Relaxed structures from a DFT study of an ordered monolayer of the sulfonic acid C8H18O3S (R-SO3H → RSO3* + H*, R = octyl, H* on a surface anion) on bare monoclinic ZrO2(-111)

They can include metastable forms, forms that only their symmetry keeps from distorting, and reference structures, such as a clean host or a free molecule. Many lattices were held, and may come from another functional. Learned potentials proposed many of the starting structures, and made any amorphous part.

A slab (16 C, 36 H, 30 O, 2 S and 12 Zr atoms), relaxed in rev-vdW-DF2 with the first 12 atoms held:
96
Lattice="6.3199 3.705 0 -5.6504 3.705 0 0 0 42" pbc="T T F"
O -3.968 3.232 1
O 5.032 4.147 1.446
O -1.214 4.237 1.537
Zr -2.443 2.347 1.899
O 2.582 4.364 1.927
O 1.8 2.027 2.142
Zr 3.832 2.599 2.155
Zr 0.589 0.353 2.428
Zr 0.657 3.833 2.431
O 0.226 5.848 2.948
O -0.562 2.257 3.149
O -3.377 3.098 3.498
O 3.755 2.932 4.142
O 1.04 3.893 4.53
O 0.257 0.313 4.748
Zr -0.113 5.775 5.074
Zr -0.268 2.297 5.334
O -1.392 4.165 5.299
O -2.235 1.722 5.534
Zr -3.362 3.547 5.512
Zr 2.817 3.856 5.772
O 1.815 1.859 6.13
O 1.647 5.682 6.3
O 4.565 3.003 6.642
O -0.307 2.626 7.404
O -3.04 3.495 7.745
O 2.514 3.802 7.899
Zr 1.46 1.719 8.247
O 0.006 5.149 8.547
Zr 1.959 5.719 8.528
O 0.209 0.136 8.584
Zr 4.507 3.231 8.692
Zr -1.246 3.625 9.007
O -2.394 5.429 9.259
O -2.323 1.577 9.501
O 0.574 2.785 9.816
H 3.937 5.25 10.492
H 0.636 2.404 10.722
O 1.661 5.765 10.693
O 5.098 3.082 10.93
O -1.575 3.741 11.082
O 0.813 0.675 11.433
S 0.846 6.779 11.457
S -1.567 3.256 12.518
O -2.383 2.047 12.61
H -3.379 4.673 12.858
O -0.205 3.15 13.028
H -1.83 5.507 13.011
H 0.367 5.229 13.18
C 0.814 6.236 13.16
C -2.387 4.612 13.329
H 1.885 6.131 13.405
H -0.141 0.873 13.75
H 4.694 3.664 13.676
C 5.747 3.594 13.993
C -2.481 4.508 14.844
H 1.399 2.044 14.904
H 2.905 2.941 14.983
H -3.002 3.577 15.135
H -1.472 4.455 15.292
C 2.407 2.027 15.359
C 5.799 3.419 15.516
H -0.744 1.837 15.804
H 4.055 4.665 15.77
H -0.326 6.176 15.829
H -5.122 3.368 15.864
C -1.231 0.911 16.164
H 0.526 3.371 16.844
C 2.286 2.119 16.877
H 2.043 4.265 16.869
H 1.77 1.222 17.269
H 3.294 2.112 17.334
C 1.534 3.381 17.302
C -1.282 0.937 17.692
H -3.041 2.192 17.788
H -1.522 3.084 17.805
H -0.256 0.916 18.106
H 4.539 3.731 18.073
C -2.016 2.179 18.208
H -0.35 4.824 18.723
H 1.17 5.713 18.727
C 1.404 3.567 18.812
C 0.655 4.848 19.186
H 0.888 2.693 19.252
H 2.412 3.58 19.27
C -2.099 2.289 19.731
H -3.87 3.567 19.805
H -2.336 4.459 19.834
H 3.721 5.096 20.137
H -1.078 2.281 20.155
C -2.839 3.547 20.194
C 0.523 5.065 20.692
H -0.022 5.996 20.921
H -0.02 4.233 21.168
H 1.513 5.132 21.172
H -2.895 3.606 21.292

A slab (16 C, 36 H, 30 O, 2 S and 12 Zr atoms), relaxed in rev-vdW-DF2 with the first 12 atoms held:
96
Lattice="6.3199 3.705 0 -5.6504 3.705 0 0 0 42" pbc="T T F"
O -3.968 3.232 1
O 5.032 4.147 1.446
O -1.214 4.237 1.537
Zr -2.443 2.347 1.899
O 2.582 4.364 1.927
O 1.8 2.027 2.142
Zr 3.832 2.599 2.155
Zr 0.589 0.353 2.428
Zr 0.657 3.833 2.431
O 0.226 5.848 2.948
O -0.562 2.257 3.149
O -3.377 3.098 3.498
O 3.763 2.944 4.147
O 1.041 3.914 4.528
O 0.243 0.295 4.75
Zr -0.115 5.778 5.087
Zr -0.275 2.298 5.305
O -1.397 4.164 5.27
Zr -3.36 3.551 5.513
O -2.236 1.72 5.557
Zr 2.813 3.845 5.784
O 1.793 1.865 6.058
O 1.663 5.679 6.333
O 4.545 2.976 6.675
O -0.288 2.634 7.371
O -3.045 3.665 7.741
O 2.428 3.687 7.902
Zr 1.421 1.745 8.188
Zr 1.985 5.688 8.525
O -5.44 3.823 8.56
O -0.035 5.114 8.644
Zr 4.539 3.324 8.727
Zr -1.267 3.505 9.034
O -2.306 1.581 9.122
O -2.48 5.471 9.535
O 0.502 2.671 9.835
H -2.574 5.394 10.509
H 0.506 2.145 10.678
O 1.731 5.783 10.704
O 5.162 3.117 10.952
O -1.722 3.609 11.107
O 0.894 0.686 11.441
S 0.916 6.786 11.472
S -1.555 3.309 12.598
O -0.141 3.254 12.945
H -3.304 4.818 12.896
H -1.722 5.632 12.928
O -2.359 2.165 12.98
H 0.42 5.294 13.237
C 0.892 6.288 13.189
C -2.289 4.771 13.317
H 1.964 6.162 13.416
H -0.01 0.952 13.707
H 4.81 3.77 13.719
C 5.871 3.691 14.003
C -2.337 4.757 14.838
H 1.534 2.278 14.873
H 3.031 3.195 14.908
H -2.838 3.835 15.187
C 2.547 2.288 15.317
H -1.316 4.737 15.258
C 5.974 3.583 15.531
H -0.54 2.014 15.767
H -4.935 3.542 15.843
H 4.251 4.861 15.768
H -0.142 6.357 15.902
C -1.034 1.102 16.154
C 2.441 2.417 16.832
H 0.673 3.656 16.789
H 2.185 4.56 16.779
C 1.685 3.684 17.235
H 1.936 1.527 17.251
H 3.453 2.429 17.28
C -1.073 1.166 17.682
H -2.831 2.425 17.755
H -1.312 3.316 17.758
H -0.044 1.155 18.091
H 4.751 3.97 18.088
C -1.806 2.418 18.175
H -0.192 5.148 18.624
H 1.324 6.041 18.615
C 1.565 3.9 18.742
C 0.811 5.184 19.09
H 1.056 3.032 19.202
H 2.574 3.929 19.194
C -1.889 2.556 19.696
H -3.665 3.826 19.749
H -2.135 4.726 19.759
H -2.387 1.664 20.119
H -0.869 2.558 20.121
C -2.633 3.818 20.136
C 0.673 5.431 20.59
H 0.132 6.369 20.798
H 0.123 4.612 21.08
H 1.661 5.502 21.073
H -2.688 3.899 21.233

A slab (16 C, 36 H, 30 O, 2 S and 12 Zr atoms), relaxed in rev-vdW-DF2 with the first 12 atoms held:
96
Lattice="6.3199 3.705 0 -5.6504 3.705 0 0 0 42" pbc="T T F"
O -3.968 3.232 1
O 5.032 4.147 1.446
O -1.214 4.237 1.537
Zr -2.443 2.347 1.899
O 2.582 4.364 1.927
O 1.8 2.027 2.142
Zr 3.832 2.599 2.155
Zr 0.589 0.353 2.428
Zr 0.657 3.833 2.431
O 0.226 5.848 2.948
O -0.562 2.257 3.149
O -3.377 3.098 3.498
O 3.762 2.942 4.15
O 1.043 3.91 4.535
O 0.245 0.308 4.752
Zr -0.117 5.783 5.09
Zr -0.272 2.31 5.338
O -1.392 4.165 5.282
O -2.232 1.722 5.55
Zr -3.365 3.545 5.49
Zr 2.819 3.855 5.789
O 1.816 1.861 6.066
O 1.656 5.686 6.321
O 4.559 2.982 6.687
O -0.26 2.648 7.415
O -3.058 3.603 7.673
O 2.406 3.724 7.896
Zr 1.513 1.727 8.158
Zr 2 5.707 8.521
O 0.248 0.155 8.645
O 0.039 5.082 8.711
Zr 4.515 3.294 8.75
Zr -1.364 3.59 8.985
O -2.309 1.592 9.133
O -2.414 5.446 9.284
O 0.581 2.68 10.048
H 0.952 3.407 10.604
H 0.538 1.849 10.688
O 1.709 5.704 10.773
O 5.149 3.075 10.992
O -1.769 3.571 11.041
O 0.882 0.647 11.409
S 0.898 6.741 11.499
S -1.54 3.421 12.532
H -1.711 5.758 12.739
O -0.1 3.404 12.804
H -3.278 4.934 12.757
O -2.295 2.301 13.061
C -2.264 4.917 13.182
C 0.917 6.348 13.242
H 0.439 5.364 13.356
H 1.996 6.234 13.449
H 0.049 1.038 13.673
H 4.855 3.877 13.714
C 5.914 3.796 14.004
H 1.544 2.464 14.707
H 3.028 3.403 14.723
C -2.311 4.964 14.704
C 2.557 2.498 15.149
H -2.797 4.049 15.089
H -1.29 4.975 15.126
C 6.012 3.739 15.534
H -0.509 2.176 15.704
H 4.285 5.019 15.718
H -4.899 3.708 15.852
H -0.106 6.525 15.931
C -1.003 1.275 16.114
H 0.676 3.885 16.605
H 2.187 4.794 16.6
C 2.449 2.652 16.664
H 1.949 1.764 17.095
H 3.461 2.676 17.111
C 1.687 3.917 17.056
C -1.055 1.382 17.638
H -1.299 3.532 17.65
H -2.816 2.636 17.652
H -0.03 1.386 18.057
C -1.797 2.645 18.086
H 4.768 4.196 18.066
H -0.194 5.385 18.447
H 1.323 6.276 18.443
C 1.562 4.134 18.563
C 0.809 5.418 18.913
H 1.052 3.266 19.022
H 2.571 4.162 19.017
C -1.902 2.823 19.601
H -3.685 4.083 19.595
H -2.16 4.993 19.595
H -2.402 1.94 20.04
H -0.887 2.841 20.039
C -2.658 4.094 19.994
C 0.67 5.662 20.415
H 0.127 6.599 20.624
H 0.12 4.841 20.903
H 1.657 5.733 20.899
H -2.726 4.208 21.088

A slab (8 C, 18 H, 27 O, 1 S and 12 Zr atoms), relaxed in rev-vdW-DF2 with the first 12 atoms held:
66
Lattice="6.3199 3.705 0 -5.6504 3.705 0 0 0 42" pbc="T T F"
O -3.968 3.232 1
O 5.032 4.147 1.446
O -1.214 4.237 1.537
Zr -2.443 2.347 1.899
O 2.582 4.364 1.927
O 1.8 2.027 2.142
Zr 3.832 2.599 2.155
Zr 0.589 0.353 2.428
Zr 0.657 3.833 2.431
O 0.226 5.848 2.948
O -0.562 2.257 3.149
O -3.377 3.098 3.498
O 3.767 2.97 4.15
O 1.049 3.912 4.526
O 0.246 0.308 4.75
Zr -0.119 5.779 5.091
O -1.407 4.171 5.218
Zr -0.267 2.306 5.297
Zr -3.369 3.568 5.507
O -2.219 1.729 5.605
Zr 2.817 3.85 5.802
O 1.794 1.881 6.098
O 1.654 5.678 6.325
O 4.53 2.931 6.695
O -0.218 2.82 7.337
O -3.045 3.641 7.664
O 2.459 3.754 7.948
Zr 1.511 1.777 8.257
O 0.206 0.205 8.476
Zr 2.013 5.77 8.519
Zr 4.514 3.315 8.761
O 0.072 5.179 8.79
Zr -1.262 3.567 8.866
O -2.294 1.683 9.199
O -2.384 5.381 9.382
O 0.39 2.65 9.921
H 0.408 2.071 10.722
O 1.861 6.198 10.708
O 5.187 3.338 10.915
S 0.868 6.918 11.568
H -0.093 4.216 11.727
O 0.717 0.788 12.037
H -1.39 5.144 12.515
H -1.516 2.173 12.726
C -0.384 4.715 12.668
C 0.606 5.84 12.965
H 1.608 5.46 13.217
C -1.544 2.681 13.708
H 0.563 3.143 13.806
H -2.511 3.219 13.755
C -0.398 3.688 13.804
H 3.689 3.832 13.79
H 0.259 6.492 13.781
H -0.487 1.127 14.759
C -1.467 1.638 14.824
H 2.71 1.704 14.806
H -0.464 4.212 14.777
C 3.732 4.304 14.793
H 2.759 4.813 14.933
H -1.475 2.15 15.806
C 2.763 2.17 15.804
H -0.792 6.433 15.758
C 3.873 3.22 15.864
H 1.78 2.624 16.007
H -2.729 5.073 16.543
H 3.885 3.696 16.862

A slab (8 C, 18 H, 27 O, 1 S and 12 Zr atoms), relaxed in rev-vdW-DF2 with the first 12 atoms held:
66
Lattice="6.3199 3.705 0 -5.6504 3.705 0 0 0 42" pbc="T T F"
O -3.968 3.232 1
O 5.032 4.147 1.446
O -1.214 4.237 1.537
Zr -2.443 2.347 1.899
O 2.582 4.364 1.927
O 1.8 2.027 2.142
Zr 3.832 2.599 2.155
Zr 0.589 0.353 2.428
Zr 0.657 3.833 2.431
O 0.226 5.848 2.948
O -0.562 2.257 3.149
O -3.377 3.098 3.498
O 3.765 2.964 4.15
O 1.048 3.909 4.526
O 0.248 0.309 4.748
Zr -0.118 5.779 5.091
O -1.402 4.172 5.233
Zr -0.266 2.304 5.303
Zr -3.367 3.569 5.504
O -2.222 1.728 5.594
Zr 2.819 3.847 5.799
O 1.796 1.879 6.104
O 1.657 5.677 6.316
O 4.538 2.949 6.695
O -0.236 2.776 7.351
O -3.042 3.636 7.663
O 2.457 3.749 7.948
Zr 1.505 1.767 8.266
O 0.219 0.193 8.507
Zr 2.027 5.763 8.499
O 0.057 5.178 8.743
Zr 4.52 3.321 8.766
Zr -1.259 3.579 8.88
O -2.285 1.678 9.196
O -2.391 5.386 9.393
O 0.387 2.637 9.924
H 0.74 3.158 10.675
O 1.82 5.946 10.689
O 5.22 3.262 10.942
S 0.58 6.052 11.539
H -3.993 4.555 11.793
O 0.051 4.741 11.897
H 0.252 1.561 12.603
C 1.085 0.849 12.737
H 3.039 2.847 12.783
C 1.193 6.861 13
H 1.973 6.172 13.363
C 2.501 2.728 13.744
H 1.634 3.414 13.701
H 0.362 6.861 13.722
H 4.3 4.806 13.841
C 2.006 1.288 13.879
H -2.774 4.313 13.913
H 1.483 1.175 14.848
H -0.543 2.934 14.837
C 3.886 4.584 14.845
C 3.421 3.128 14.899
H -1.349 6.159 14.908
H 3.007 5.245 14.964
H -0.529 0.565 15.819
C -0.943 2.695 15.838
C -1.402 1.238 15.915
H 2.902 2.95 15.861
H -1.781 3.384 16.03
H -0.155 2.913 16.576
H 4.491 4.738 16.914

A slab (8 C, 18 H, 27 O, 1 S and 12 Zr atoms), relaxed in rev-vdW-DF2 with the first 12 atoms held:
66
Lattice="6.3199 3.705 0 -5.6504 3.705 0 0 0 42" pbc="T T F"
O -3.968 3.232 1
O 5.032 4.147 1.446
O -1.214 4.237 1.537
Zr -2.443 2.347 1.899
O 2.582 4.364 1.927
O 1.8 2.027 2.142
Zr 3.832 2.599 2.155
Zr 0.589 0.353 2.428
Zr 0.657 3.833 2.431
O 0.226 5.848 2.948
O -0.562 2.257 3.149
O -3.377 3.098 3.498
O 3.765 2.966 4.151
O 1.048 3.91 4.525
O 0.247 0.307 4.749
Zr -0.119 5.778 5.091
O -1.405 4.171 5.228
Zr -0.266 2.304 5.295
Zr -3.369 3.566 5.508
O -2.221 1.728 5.596
Zr 2.816 3.85 5.803
O 1.796 1.878 6.102
O 1.654 5.677 6.326
O 4.537 2.946 6.693
O -0.224 2.795 7.336
O -3.055 3.63 7.666
O 2.459 3.75 7.948
Zr 1.504 1.775 8.262
O 0.212 0.202 8.533
Zr 2.019 5.763 8.526
O 0.071 5.173 8.748
Zr 4.512 3.303 8.76
Zr -1.259 3.567 8.863
O -2.287 1.672 9.206
O -2.385 5.375 9.375
O 0.389 2.688 9.923
H 0.376 2.077 10.705
O 1.866 6.155 10.736
O 5.154 3.186 10.932
S 0.852 6.89 11.556
O 0.638 0.817 11.925
H 0.433 4.907 12.733
H 3.549 2.584 12.805
C 0.697 5.93 13.052
H 1.72 5.914 13.462
C 3.889 2.367 13.833
H 1.111 2.619 13.762
H -1.804 4.971 13.947
H 5.387 3.936 13.951
C -0.317 6.542 14.024
H -1.234 2.709 14.699
H 2.935 4.116 14.674
C 1.515 2.481 14.781
C 2.944 3.02 14.843
H 1.536 1.385 14.941
H 0.01 6.294 15.05
C -0.856 2.594 15.734
H 0.568 4.221 15.655
C 0.577 3.124 15.804
H -0.848 1.507 15.935
H 3.344 2.881 15.867
H -1.857 4.368 16.518
H -2.831 2.883 16.631
C -1.808 3.284 16.71
H 0.976 2.963 16.825
H -1.474 3.146 17.752
